Relaxed point defects in ZnAlON (Pmc21)

Each is one defect in a periodic cell, named by the atoms that it adds and removes. Nearby atoms may have rearranged, and its site needn't be the most stable one. Unless it was free, the lattice is the bulk crystal's, which may come from another functional.

One N vacancy (Al16N15O16Zn16, charge -3), loosely relaxed in r2SCAN:
63
Lattice="-6.2911 5.5144 5.0848 -6.2911 5.5144 -5.0848 -6.2911 -5.5144 5.0848" pbc="T T T"
Zn -9.322 4.698 -2.545
Zn -6.286 4.894 -2.398
O -10.836 2.079 -0.949
O -7.86 1.968 -0.79
O -4.716 1.972 -0.792
O -11.062 7.55 -0.768
N -9.426 4.467 -0.575
N -6.287 4.409 -0.486
Al -11.009 3.615 -0.087
Zn -9.431 6.358 -0.078
Zn -9.572 0.839 0.02
Zn -6.272 0.84 -0.012
Al -7.871 3.636 -0.045
Al -4.703 3.633 -0.048
Zn -12.583 6.329 0.017
Al -11.023 9.224 -0.011
Zn -2.934 0.822 0.051
Zn -12.613 0.748 0.787
O -10.936 3.534 1.748
O -14.233 8.913 1.741
O -14.227 3.536 1.751
O -7.827 3.55 1.787
O -4.76 3.551 1.786
O -10.938 8.932 1.751
N -9.428 6.536 1.877
N -6.297 1.044 1.951
N -9.292 1.054 1.97
N -3.31 1.057 1.991
N -12.579 6.511 1.976
Al -14.214 1.73 2.311
Al -10.966 1.728 2.312
Zn -9.521 -0.82 2.538
Zn -6.282 -0.845 2.509
Al -7.806 1.889 2.499
Al -4.793 1.894 2.506
Zn -12.578 4.598 2.483
Zn -9.417 4.688 2.525
Al -14.172 7.304 2.48
Al -10.989 7.311 2.481
Zn -6.292 4.812 2.655
O -8.044 -3.417 4.115
O -14.128 2.007 4.18
O -11.026 2.008 4.188
O -7.817 2.031 4.309
N -6.288 -1.057 4.483
N -9.442 -1.039 4.51
N -15.741 4.472 4.485
N -12.577 4.48 4.459
N -9.417 4.473 4.482
N -6.287 4.557 4.601
Al -14.154 3.674 4.94
Al -11 3.674 4.946
Al -7.86 -1.896 4.999
Zn -12.575 0.82 5.015
Zn -9.446 0.847 5.018
Al -7.844 3.706 5.07
O -14.149 3.542 6.75
O -11.011 3.537 6.757
N -9.447 1.014 6.976
N -12.582 1.094 6.968
Al -14.173 1.879 7.472
Al -10.992 1.875 7.485
Zn -9.462 -0.837 7.611

One N vacancy (Al16N15O16Zn16, charge -1), loosely relaxed in r2SCAN:
63
Lattice="-6.2911 5.5144 5.0848 -6.2911 5.5144 -5.0848 -6.2911 -5.5144 5.0848" pbc="T T T"
Zn -9.408 4.659 -2.535
Zn -5.894 4.96 -2.468
O -11.048 1.936 -0.759
O -7.85 1.984 -0.788
O -4.728 1.992 -0.805
O -11.03 7.525 -0.797
N -9.47 4.416 -0.569
N -6.313 4.454 -0.595
Al -7.871 3.655 -0.067
Al -4.732 3.668 -0.075
Zn -9.442 6.327 -0.077
Al -11.003 9.194 -0.052
Zn -9.434 0.816 -0.03
Zn -6.283 0.826 -0.008
Zn -3.091 0.846 -0.018
Al -11.045 3.595 -0.048
Zn -12.579 6.329 0
Zn -12.724 0.832 0.452
O -14.23 3.596 1.722
O -10.927 8.941 1.725
O -11.064 3.366 1.771
O -4.747 3.538 1.751
O -7.822 3.559 1.768
O -14.142 9.057 1.775
N -6.273 1.038 1.95
N -9.29 1.072 1.907
N -9.448 6.488 1.886
N -3.221 1.019 1.959
N -12.589 6.532 1.957
Al -14.214 1.863 2.274
Zn -9.446 -0.807 2.521
Zn -6.313 -0.845 2.523
Al -10.913 1.658 2.508
Al -7.793 1.892 2.486
Al -4.742 1.869 2.476
Zn -12.589 4.641 2.518
Zn -9.443 4.632 2.532
Al -10.997 7.314 2.46
Al -14.137 7.393 2.477
Zn -6.297 4.767 2.626
O -14.1 1.977 4.136
O -8.048 -3.429 4.152
O -10.99 2.006 4.302
O -7.821 2.033 4.307
N -6.3 -1.065 4.49
N -9.465 -0.996 4.498
N -15.725 4.451 4.462
N -12.571 4.465 4.479
N -9.427 4.467 4.497
N -6.276 4.555 4.589
Al -14.147 3.64 4.939
Al -7.898 -1.848 4.97
Al -11.001 3.675 5.018
Zn -12.568 0.821 5.058
Zn -9.425 0.86 5.107
Al -7.844 3.702 5.063
O -14.164 3.505 6.754
O -11.027 3.527 6.841
N -12.595 1.072 7.004
N -9.445 1.1 7.058
Al -14.196 1.844 7.49
Zn -9.468 -0.79 7.603
Al -11.039 1.859 7.588

One N vacancy (Al16N15O16Zn16, charge -2, atomic moments summing to 0.5 μB), loosely relaxed in r2SCAN:
63
Lattice="-6.2911 5.5144 5.0848 -6.2911 5.5144 -5.0848 -6.2911 -5.5144 5.0848" pbc="T T T"
Zn -9.375 4.673 -2.551
Zn -6.041 4.902 -2.434
O -10.936 2.008 -0.854
O -7.85 1.979 -0.791
O -4.719 1.982 -0.795
O -11.05 7.539 -0.78
N -9.445 4.445 -0.581
N -6.296 4.432 -0.534
Al -11.022 3.61 -0.074
Al -7.87 3.649 -0.059
Al -4.712 3.653 -0.055
Zn -9.439 6.341 -0.076
Zn -9.484 0.838 -0.019
Zn -6.275 0.834 -0.009
Zn -3.016 0.838 0.016
Zn -12.583 6.331 0.007
Al -11.009 9.209 -0.03
Zn -12.683 0.751 0.689
O -14.229 3.561 1.736
O -10.927 8.931 1.74
O -10.994 3.464 1.754
O -4.753 3.547 1.773
O -7.821 3.558 1.776
O -14.191 8.982 1.759
N -9.298 1.066 1.927
N -9.435 6.508 1.884
N -6.292 1.043 1.951
N -3.277 1.038 1.978
N -12.582 6.523 1.966
Al -14.221 1.799 2.295
Al -10.956 1.695 2.392
Zn -9.479 -0.811 2.525
Zn -6.301 -0.843 2.515
Al -7.807 1.893 2.489
Al -4.774 1.883 2.493
Zn -12.582 4.621 2.5
Zn -9.434 4.653 2.525
Al -14.154 7.348 2.476
Al -10.989 7.307 2.474
Zn -6.295 4.792 2.648
O -8.047 -3.418 4.138
O -14.116 1.989 4.158
O -11.016 2.004 4.228
O -7.824 2.034 4.306
N -6.293 -1.058 4.485
N -9.452 -1.012 4.502
N -15.732 4.464 4.472
N -12.576 4.472 4.47
N -9.425 4.469 4.489
N -6.279 4.558 4.603
Al -14.152 3.655 4.941
Al -7.879 -1.867 4.983
Zn -12.573 0.82 5.039
Al -11.002 3.669 4.977
Zn -9.441 0.861 5.059
Al -7.846 3.706 5.067
O -14.157 3.523 6.753
O -11.02 3.533 6.796
N -12.589 1.084 6.987
N -9.446 1.059 7.015
Al -14.184 1.86 7.488
Al -11.016 1.868 7.539
Zn -9.461 -0.81 7.604

One Al vacancy (Al15N16O16Zn16, charge -3), relaxed in r2SCAN:
63
Lattice="-6.2911 5.5144 5.0848 -6.2911 5.5144 -5.0848 -6.2911 -5.5144 5.0848" pbc="T T T"
Zn -6.236 4.766 -2.5
O -11.01 2.009 -0.839
O -7.843 2.003 -0.822
O -4.719 1.986 -0.8
O -11.01 7.488 -0.77
N -6.285 4.439 -0.564
N -9.417 4.464 -0.637
Al -4.718 3.646 -0.06
Al -11.009 3.67 -0.072
Al -7.869 3.652 -0.079
Al -11.009 9.165 -0.061
Zn -12.515 0.808 0.035
Zn -9.502 0.808 0.036
Zn -6.33 0.837 0.009
Zn -3.107 0.837 0.009
Zn -9.421 6.316 0.01
O -14.17 3.529 1.738
O -7.848 3.528 1.738
O -11.01 3.796 1.658
O -14.183 8.999 1.725
O -11.01 9.01 1.748
O -4.718 -1.935 1.785
O -4.718 3.535 1.755
N -12.748 0.956 1.881
N -9.27 0.953 1.883
N -6.248 1.087 1.955
N -3.186 1.087 1.955
N -12.586 6.558 1.959
N -9.432 6.558 1.959
Zn -6.329 -0.802 2.503
Zn -3.102 -0.802 2.502
Al -14.155 1.839 2.455
Al -7.863 1.837 2.454
Al -4.717 1.877 2.496
Zn -12.515 4.624 2.529
Zn -9.505 4.624 2.529
Zn -6.311 4.687 2.525
Al -11.009 7.348 2.467
Al -14.158 7.353 2.459
Zn -9.478 -0.756 2.583
O -7.884 -3.512 4.263
O -14.181 1.993 4.288
O -7.836 1.995 4.287
N -6.31 -1.051 4.448
N -9.442 -1.075 4.521
N -15.742 4.432 4.464
N -6.277 4.431 4.464
N -12.589 4.478 4.507
N -9.429 4.479 4.506
O -11.01 1.959 4.634
Al -7.858 -1.862 5.006
Zn -12.539 0.849 5.021
Zn -9.48 0.849 5.019
Al -11.009 3.647 5.017
Al -14.161 3.664 5.01
Al -7.858 3.664 5.011
Zn -6.308 0.802 5.095
O -14.126 3.484 6.809
N -12.59 1.034 7.039
N -9.428 1.034 7.038
Al -14.152 1.837 7.545
Al -11.009 1.865 7.503
Zn -9.417 -0.826 7.609

One interstitial O atom (Al16N16O17Zn16, charge -2), loosely relaxed in r2SCAN:
65
Lattice="-6.2911 5.5144 5.0848 -6.2911 5.5144 -5.0848 -6.2911 -5.5144 5.0848" pbc="T T T"
Zn -6.324 4.654 -2.506
O -7.383 2.157 -1.116
O -11.078 1.922 -0.843
O -4.661 1.989 -0.811
O -11.033 7.508 -0.829
N -9.372 4.562 -0.664
N -6.247 4.496 -0.548
Zn -6.363 0.877 -0.055
Al -7.866 3.581 -0.065
Al -11.026 9.147 -0.063
Zn -12.57 0.839 0.029
Zn -3.151 0.849 -0.021
Al -10.766 3.513 -0.009
Al -4.699 3.652 -0.038
Zn -9.452 6.359 -0.001
Zn -9.596 0.654 0.253
O -9.001 2.383 0.636
O -14.146 9.059 1.645
O -11.038 8.985 1.749
O -14.127 3.516 1.796
O -11.03 3.483 1.829
O -4.701 3.536 1.779
N -12.535 6.495 1.798
N -6.391 1.076 1.912
N -3.202 1.082 1.929
O -7.692 3.755 1.909
N -12.657 1.033 1.985
N -9.423 6.587 1.954
N -9.606 0.793 2.335
Al -8.071 1.927 2.26
Al -14.076 7.369 2.321
Al -4.796 1.858 2.443
Zn -3.126 -0.81 2.494
Al -14.212 1.848 2.494
Zn -15.699 4.736 2.534
Zn -12.546 4.676 2.521
Zn -9.385 4.691 2.515
Al -11.034 7.321 2.461
Zn -6.29 -0.798 2.573
Al -11.088 1.797 2.572
Zn -6.195 4.773 2.585
Zn -9.458 -1.054 2.677
O -7.872 2.018 4.204
O -7.844 -3.553 4.301
O -14.176 2.015 4.302
O -11.09 2.041 4.368
N -6.167 -1.16 4.51
N -15.738 4.441 4.505
N -12.596 4.496 4.494
N -9.447 4.489 4.479
N -6.26 4.491 4.527
N -9.367 -1.133 4.627
Zn -9.413 0.831 4.948
Zn -6.293 0.76 4.947
Al -7.855 3.672 4.924
Al -14.147 3.674 5.023
Al -11.02 3.711 5.021
Al -7.769 -1.894 5.06
Zn -12.596 0.82 5.109
O -14.148 3.513 6.838
O -10.993 3.561 6.829
N -12.555 1.107 7.032
N -9.406 1.076 6.97
Al -10.975 1.876 7.535
Al -14.131 1.846 7.567

One interstitial O atom (Al16N16O17Zn16, charge -1, atomic moments summing to 0.8 μB), loosely relaxed in r2SCAN:
65
Lattice="-6.2911 5.5144 5.0848 -6.2911 5.5144 -5.0848 -6.2911 -5.5144 5.0848" pbc="T T T"
Zn -9.415 4.689 -2.53
Zn -6.315 4.679 -2.501
O -7.69 1.991 -1.013
O -11.045 1.978 -0.899
O -4.707 1.969 -0.812
O -10.989 7.517 -0.815
N -6.34 4.402 -0.557
N -9.422 4.481 -0.59
Zn -9.365 0.812 -0.317
Al -4.748 3.633 -0.058
Al -11 9.178 -0.079
Zn -3.138 0.837 -0.013
Zn -12.523 0.864 0.009
Zn -6.321 0.864 -0.029
Al -7.954 3.507 0.034
Al -10.924 3.579 -0.022
Zn -9.431 6.334 -0.005
O -9.141 2.184 0.923
O -11.009 9.009 1.736
O -14.14 9.079 1.699
O -14.138 3.511 1.759
O -11.073 3.549 1.821
O -4.701 3.52 1.758
N -6.341 1.079 1.934
N -3.154 1.054 1.943
O -7.702 3.713 1.905
N -12.542 6.541 1.851
N -9.418 6.582 1.949
N -12.569 1.049 1.968
Al -14.104 7.376 2.317
Al -7.954 1.924 2.412
Al -14.157 1.843 2.472
Al -4.741 1.851 2.459
Zn -12.58 4.707 2.535
Zn -9.403 4.696 2.525
Al -11.011 7.336 2.453
Zn -9.436 -1.048 2.572
Zn -6.286 -0.798 2.555
Al -11.023 1.869 2.554
Zn -6.204 4.765 2.578
N -9.488 0.844 2.675
O -7.84 -3.546 4.291
O -14.166 1.994 4.283
O -7.766 2.057 4.296
O -11.129 2.051 4.371
N -6.241 -1.106 4.497
N -15.712 4.453 4.459
N -12.593 4.505 4.494
N -9.433 4.476 4.482
N -6.242 4.519 4.524
N -9.428 -1.139 4.56
Zn -9.419 0.843 4.901
Al -7.821 -1.88 5.028
Zn -6.272 0.802 4.994
Al -14.134 3.661 4.997
Al -11.02 3.717 5.018
Al -7.829 3.712 4.976
Zn -12.616 0.768 5.077
O -14.144 3.509 6.816
O -10.997 3.58 6.825
N -9.419 1.066 6.929
N -12.564 1.087 7.001
Zn -9.424 -0.822 7.534
Al -10.994 1.885 7.469
Al -14.128 1.839 7.554

One interstitial N atom (Al16N17O16Zn16, charge +1, atomic moments summing to 1.5 μB), loosely relaxed in r2SCAN:
65
Lattice="-6.2911 5.5144 5.0848 -6.2911 5.5144 -5.0848 -6.2911 -5.5144 5.0848" pbc="T T T"
Zn -6.316 4.655 -2.514
N -9.487 5.09 -1.005
O -11.059 1.89 -0.758
O -7.806 1.89 -0.757
O -4.728 1.999 -0.784
O -11.042 7.558 -0.795
N -6.298 4.433 -0.559
N -9.428 4.029 -0.273
Zn -3.144 0.874 -0.094
Zn -9.433 0.8 0.032
Zn -6.228 0.781 0.047
Al -4.697 3.666 -0.048
Zn -12.552 6.314 0.018
Al -11.03 9.211 -0.043
Al -11.183 3.456 0.082
Al -7.68 3.458 0.081
Zn -9.438 6.717 0.073
O -14.131 3.552 1.768
O -4.736 3.553 1.767
O -14.166 9.014 1.773
O -11.013 9.033 1.772
N -3.14 1.17 1.85
O -11.052 3.468 1.863
O -7.812 3.466 1.862
N -12.59 1.021 1.994
N -9.433 1.033 1.983
N -6.274 1.02 1.995
N -9.433 6.544 1.994
N -12.574 6.557 1.96
Zn -3.145 -0.758 2.107
Al -11.011 1.783 2.547
Al -7.854 1.783 2.548
Al -14.147 1.877 2.471
Al -4.718 1.878 2.47
Al -14.147 7.333 2.499
Al -11.021 7.363 2.492
Zn -9.43 -0.852 2.551
Zn -6.257 -0.858 2.576
Zn -9.431 4.648 2.558
Zn -15.723 4.669 2.57
Zn -12.596 4.701 2.582
Zn -6.271 4.7 2.584
O -7.849 -3.516 4.3
O -11.008 1.938 4.349
O -7.858 1.938 4.349
O -14.12 2.035 4.293
N -6.278 -1.084 4.531
N -9.433 -1.049 4.507
N -15.725 4.446 4.527
N -9.434 4.445 4.544
N -12.558 4.454 4.522
N -6.312 4.458 4.525
Al -7.879 -1.849 5.037
Al -11.016 3.617 5.021
Al -7.852 3.617 5.021
Al -14.131 3.694 5.042
Zn -6.353 -4.73 5.13
Zn -12.608 0.8 5.104
Zn -9.435 0.807 5.139
O -14.145 3.518 6.856
O -10.997 3.498 6.855
N -12.584 1.042 7.046
N -9.433 1.034 7.086
Al -14.136 1.849 7.577
Al -11.011 1.819 7.584

One interstitial N atom (Al16N17O16Zn16, charge +3), loosely relaxed in r2SCAN:
65
Lattice="-6.2911 5.5144 5.0848 -6.2911 5.5144 -5.0848 -6.2911 -5.5144 5.0848" pbc="T T T"
Zn -9.433 4.677 -2.507
Zn -6.265 4.114 -2.394
O -10.991 1.983 -0.779
O -7.851 1.992 -0.781
O -4.702 1.998 -0.793
O -10.991 7.492 -0.792
N -9.433 4.446 -0.568
N -6.283 4.476 -0.525
Al -11.007 3.658 -0.051
Al -10.978 9.154 -0.067
Zn -9.416 0.826 -0.011
Zn -6.276 0.842 -0.015
Zn -3.151 0.828 -0.02
Al -7.883 3.646 -0.034
Al -4.674 3.651 -0.041
Zn -12.57 6.328 0.023
Zn -9.469 6.301 0.012
N -12.946 1.058 1.519
O -14.13 3.544 1.749
O -11.025 3.501 1.775
O -7.852 3.506 1.778
O -4.693 3.503 1.771
O -14.161 9.015 1.767
O -10.963 9.011 1.755
N -9.356 1.031 1.948
N -6.272 1.014 1.934
N -3.191 1.021 1.946
N -9.41 6.557 1.934
N -12.569 6.586 1.969
N -12.133 0.751 2.259
Al -7.779 1.824 2.484
Al -4.766 1.822 2.484
Zn -6.272 4.593 2.484
Al -14.165 7.319 2.494
Al -10.968 7.313 2.482
Zn -9.396 -0.839 2.559
Zn -6.275 -0.828 2.576
Al -14.558 2.11 2.63
Zn -12.562 4.715 2.567
Zn -9.361 4.736 2.565
Al -10.568 2.091 2.694
O -7.901 -3.505 4.266
O -14.107 2.002 4.316
O -7.854 1.978 4.296
Zn -6.313 -4.693 4.415
O -10.995 2.013 4.388
N -6.278 -1.057 4.52
N -9.426 -1.045 4.502
N -15.706 4.447 4.494
N -9.424 4.449 4.498
N -6.278 4.43 4.511
N -12.561 4.482 4.503
Al -7.854 -1.838 5.004
Al -7.862 3.639 5.026
Al -14.118 3.707 5.049
Zn -9.369 0.794 5.126
Al -11.008 3.721 5.079
Zn -12.562 0.831 5.158
O -14.135 3.551 6.843
O -10.996 3.559 6.872
N -9.439 1.058 7.045
N -12.571 1.045 7.143
Al -14.178 1.895 7.522
Al -10.971 1.897 7.548
Zn -9.49 -0.766 7.654

One interstitial N atom (Al16N17O16Zn16, charge -3), loosely relaxed in r2SCAN:
65
Lattice="-6.2911 5.5144 5.0848 -6.2911 5.5144 -5.0848 -6.2911 -5.5144 5.0848" pbc="T T T"
Zn -6.277 4.718 -2.498
O -11.122 2.008 -1.018
O -7.747 2.007 -1.019
O -4.781 1.917 -0.823
O -10.978 7.526 -0.81
N -6.359 4.38 -0.563
N -9.435 4.547 -0.647
Zn -9.431 0.786 -0.135
Al -11.009 9.187 -0.087
Zn -12.468 0.9 -0.002
Zn -6.4 0.899 -0.002
Zn -3.144 0.88 -0.038
Al -10.82 3.497 0.041
Al -8.051 3.496 0.042
Al -4.789 3.57 -0.035
Zn -9.434 6.356 -0.005
N -9.435 2.281 0.961
O -11.004 9.013 1.726
O -14.149 9.112 1.69
O -14.119 3.516 1.791
O -4.75 3.516 1.792
N -12.58 6.59 1.839
N -6.363 1.084 1.949
N -3.144 1.094 1.924
O -11.156 3.715 1.886
O -7.713 3.716 1.886
N -12.505 1.085 1.95
N -9.434 6.595 1.953
Al -14.143 7.408 2.31
Al -10.819 1.904 2.425
Al -8.049 1.905 2.425
Al -11.036 7.344 2.443
Zn -3.144 -0.8 2.512
Al -14.112 1.847 2.472
Al -4.757 1.847 2.472
Zn -9.434 4.691 2.508
Zn -6.301 -0.797 2.586
Zn -12.638 4.773 2.564
Zn -6.231 4.773 2.564
Zn -9.434 -1.053 2.681
N -9.433 0.792 2.971
O -7.798 -3.598 4.262
O -14.181 2.012 4.274
O -11.238 2.147 4.279
O -7.632 2.146 4.278
N -15.726 4.465 4.44
N -6.22 -1.134 4.522
N -9.434 4.506 4.48
N -12.641 4.563 4.518
N -6.228 4.565 4.519
N -9.435 -1.365 4.655
Zn -9.434 0.726 4.904
Zn -12.546 0.784 4.985
Zn -6.324 0.785 4.985
Al -14.152 3.673 4.998
Al -11.052 3.749 4.963
Al -7.816 3.748 4.962
Al -7.79 -1.944 5.05
O -14.156 3.498 6.811
O -11.011 3.597 6.776
N -12.58 1.075 6.923
N -9.434 1.065 6.871
Al -11.017 1.892 7.396
Zn -9.435 -0.818 7.516
Al -14.123 1.829 7.528

One interstitial N atom (Al16N17O16Zn16, charge +2, atomic moments summing to 0.7 μB), loosely relaxed in r2SCAN:
65
Lattice="-6.2911 5.5144 5.0848 -6.2911 5.5144 -5.0848 -6.2911 -5.5144 5.0848" pbc="T T T"
Zn -6.291 4.664 -2.523
N -9.569 5.14 -0.896
O -11.038 1.885 -0.769
O -7.832 1.901 -0.765
O -4.724 1.994 -0.768
O -11.044 7.552 -0.78
N -6.29 4.443 -0.567
N -9.428 4.049 -0.383
Zn -3.145 0.899 -0.073
Zn -9.43 0.775 0.036
Zn -6.228 0.776 0.044
Al -4.692 3.671 -0.048
Zn -12.562 6.311 0.023
Al -11.036 9.22 -0.042
Al -11.239 3.419 0.076
Al -7.631 3.44 0.076
Zn -9.425 6.851 0.117
O -14.137 3.533 1.767
O -11 3.482 1.833
O -7.859 3.481 1.835
O -4.729 3.533 1.765
O -14.158 9.015 1.784
O -11.012 9.028 1.77
N -3.138 1.123 1.92
Zn -3.146 -0.79 1.974
N -12.577 1.033 1.984
N -9.43 1.021 1.977
N -6.281 1.028 1.988
N -9.433 6.542 2.006
N -12.572 6.554 1.963
Al -10.994 1.786 2.538
Al -7.864 1.785 2.538
Al -14.129 1.872 2.485
Al -4.732 1.873 2.488
Al -14.148 7.324 2.492
Al -11.028 7.365 2.504
Zn -9.429 -0.858 2.551
Zn -6.277 -0.854 2.569
Zn -15.722 4.67 2.568
Zn -12.597 4.698 2.572
Zn -9.429 4.669 2.614
Zn -6.268 4.696 2.576
O -7.855 -3.525 4.317
O -11.004 1.942 4.337
O -7.859 1.939 4.338
O -14.112 2.031 4.303
N -9.434 -1.051 4.503
N -6.288 -1.085 4.524
N -15.724 4.428 4.521
N -12.552 4.456 4.51
N -6.316 4.454 4.513
N -9.433 4.452 4.601
Al -7.888 -1.847 5.038
Al -11.027 3.605 5.023
Al -7.84 3.603 5.025
Al -14.12 3.705 5.042
Zn -6.351 -4.742 5.128
Zn -12.588 0.805 5.108
Zn -9.431 0.803 5.129
O -14.141 3.511 6.854
O -11.001 3.496 6.866
N -12.584 1.037 7.048
N -9.431 1.029 7.074
Al -14.128 1.848 7.59
Al -11.008 1.805 7.574

One interstitial N atom (Al16N17O16Zn16, charge -2, atomic moments summing to 0.8 μB), relaxed in r2SCAN:
65
Lattice="-6.2911 5.5144 5.0848 -6.2911 5.5144 -5.0848 -6.2911 -5.5144 5.0848" pbc="T T T"
Zn -9.435 4.702 -2.537
Zn -6.292 4.716 -2.511
O -11.118 2.005 -0.979
O -7.751 2.006 -0.98
O -4.741 1.956 -0.812
O -10.99 7.517 -0.813
N -6.347 4.402 -0.571
N -9.435 4.5 -0.601
Zn -9.434 0.784 -0.171
Al -11.011 9.18 -0.09
Zn -12.5 0.885 -0.006
Zn -6.371 0.885 -0.006
Zn -3.143 0.857 -0.02
Al -10.881 3.522 0.041
Al -7.988 3.522 0.041
Al -4.766 3.618 -0.05
Zn -9.435 6.341 -0.005
N -9.434 2.203 1.033
O -11.014 9.007 1.723
O -14.154 9.109 1.704
O -14.148 3.518 1.768
O -4.721 3.518 1.768
N -12.522 1.084 1.949
N -6.346 1.084 1.949
N -3.143 1.071 1.94
O -11.171 3.703 1.879
O -7.697 3.703 1.88
N -12.585 6.592 1.861
N -9.434 6.59 1.95
Al -14.146 7.409 2.339
Al -10.881 1.913 2.426
Al -7.987 1.913 2.426
Al -14.126 1.85 2.463
Al -4.743 1.85 2.463
Zn -9.434 4.689 2.507
Al -11.033 7.341 2.452
Zn -9.435 -1.101 2.611
Zn -6.286 -0.798 2.574
Zn -12.652 4.769 2.563
Zn -6.217 4.77 2.562
N -9.434 0.764 2.786
O -7.837 -3.558 4.272
O -14.17 2.002 4.272
O -11.138 2.097 4.298
O -7.73 2.098 4.298
N -15.726 4.453 4.441
N -6.231 -1.112 4.514
N -12.625 4.537 4.514
N -9.435 4.5 4.474
N -6.244 4.537 4.514
N -9.435 -1.208 4.6
Zn -9.434 0.822 4.869
Al -7.812 -1.896 5.035
Zn -12.57 0.794 5.009
Zn -6.299 0.794 5.009
Al -14.149 3.665 4.995
Al -11.037 3.734 4.976
Al -7.833 3.735 4.976
O -14.147 3.493 6.808
O -11.007 3.594 6.788
N -12.575 1.079 6.946
N -9.434 1.078 6.89
Al -11.013 1.895 7.424
Zn -9.434 -0.801 7.523
Al -14.128 1.827 7.537

One interstitial Zn atom (Al16N16O16Zn17, charge +2), loosely relaxed in r2SCAN:
65
Lattice="-6.2911 5.5144 5.0848 -6.2911 5.5144 -5.0848 -6.2911 -5.5144 5.0848" pbc="T T T"
Zn -9.396 4.677 -2.528
Zn -6.334 4.677 -2.528
O -11.067 2.026 -0.797
O -7.862 1.987 -0.758
O -4.661 2.023 -0.794
O -11.017 7.502 -0.793
N -9.442 4.439 -0.581
N -6.283 4.437 -0.581
Zn -9.576 0.923 -0.189
Zn -6.15 0.916 -0.179
Al -11.005 9.177 -0.065
Zn -3.114 0.828 -0.015
Al -11.007 3.675 -0.016
Al -7.863 3.67 -0.047
Al -4.72 3.672 -0.013
Zn -9.456 6.305 0.006
Zn -12.578 6.377 0.065
Zn -7.874 -0.095 1.203
O -14.154 3.499 1.773
O -10.995 3.511 1.789
O -4.731 3.51 1.792
O -7.863 3.559 1.774
O -14.154 9.04 1.774
O -11.024 9.041 1.754
N -12.558 1.025 1.936
N -9.387 1.03 1.938
N -6.344 1.028 1.937
N -3.169 1.025 1.936
N -9.429 6.575 1.945
N -12.575 6.563 2.021
Al -14.155 1.794 2.421
Al -11.009 1.842 2.477
Al -4.719 1.838 2.477
Zn -15.712 4.665 2.546
Zn -12.592 4.667 2.542
Al -14.153 7.373 2.499
Al -10.989 7.369 2.467
Al -7.864 1.976 2.576
Zn -9.439 4.716 2.558
Zn -6.285 4.715 2.56
Zn -9.725 -0.829 2.704
Zn -6.014 -0.838 2.693
O -14.153 1.869 4.235
O -7.863 -3.497 4.291
O -10.999 1.986 4.292
O -7.862 2.007 4.358
N -15.681 4.468 4.546
N -12.617 4.466 4.538
N -9.438 4.466 4.502
N -6.282 4.466 4.504
N -9.444 -1.017 4.579
N -6.283 -1.016 4.574
Al -14.147 3.482 4.904
Al -7.862 -1.839 5.035
Al -11.005 3.662 5.017
Zn -6.322 -4.686 5.069
Zn -12.559 0.788 5.091
Al -7.861 3.694 5.051
Zn -9.437 0.863 5.153
O -14.141 3.497 6.769
O -10.989 3.525 6.836
N -12.586 1.058 7.03
N -9.44 1.047 7.109
Al -11.027 1.855 7.549
Al -14.152 1.857 7.558

One interstitial Zn atom (Al16N16O16Zn17, charge +1, atomic moments summing to 0.6 μB), loosely relaxed in r2SCAN:
65
Lattice="-6.2911 5.5144 5.0848 -6.2911 5.5144 -5.0848 -6.2911 -5.5144 5.0848" pbc="T T T"
Zn -9.402 4.678 -2.527
Zn -6.327 4.678 -2.528
O -11.055 2.018 -0.797
O -7.862 2.017 -0.786
O -4.673 2.016 -0.796
O -11.012 7.498 -0.784
N -9.441 4.452 -0.577
N -6.283 4.451 -0.578
Zn -9.552 0.914 -0.174
Zn -6.175 0.908 -0.166
Al -7.862 3.678 -0.052
Al -11.009 9.173 -0.068
Zn -3.121 0.833 -0.011
Al -11 3.67 -0.021
Al -4.726 3.667 -0.019
Zn -9.453 6.318 0.01
Zn -12.579 6.372 0.051
Zn -7.874 -0.082 1.222
O -14.154 3.497 1.763
O -10.992 3.509 1.781
O -4.734 3.508 1.783
O -7.863 3.568 1.77
O -14.154 9.048 1.773
O -11.029 9.034 1.751
N -12.562 1.028 1.942
N -3.164 1.027 1.942
N -6.331 1.047 1.966
N -9.4 1.051 1.967
N -12.577 6.563 2.008
N -9.433 6.564 1.955
Al -14.155 1.803 2.428
Al -11.017 1.849 2.488
Al -4.712 1.846 2.487
Zn -15.715 4.665 2.537
Zn -12.59 4.666 2.534
Al -14.152 7.376 2.485
Al -10.994 7.364 2.465
Al -7.863 1.984 2.579
Zn -9.446 4.705 2.561
Zn -6.278 4.703 2.562
Zn -9.707 -0.834 2.693
Zn -6.035 -0.844 2.686
O -14.152 1.879 4.241
O -7.863 -3.506 4.292
O -11.002 1.983 4.302
O -7.862 2.016 4.363
N -15.699 4.452 4.52
N -12.599 4.451 4.514
N -9.435 4.47 4.508
N -6.285 4.47 4.509
N -9.446 -1.03 4.578
N -6.28 -1.029 4.576
Al -14.147 3.504 4.905
Al -7.863 -1.845 5.03
Al -11.001 3.659 5.016
Zn -6.315 -4.681 5.074
Zn -12.561 0.801 5.096
Zn -9.435 0.856 5.139
Al -7.861 3.698 5.054
O -14.142 3.469 6.766
O -10.986 3.52 6.836
N -12.582 1.047 7.041
N -9.437 1.048 7.096
Al -11.022 1.85 7.548
Al -14.152 1.844 7.56
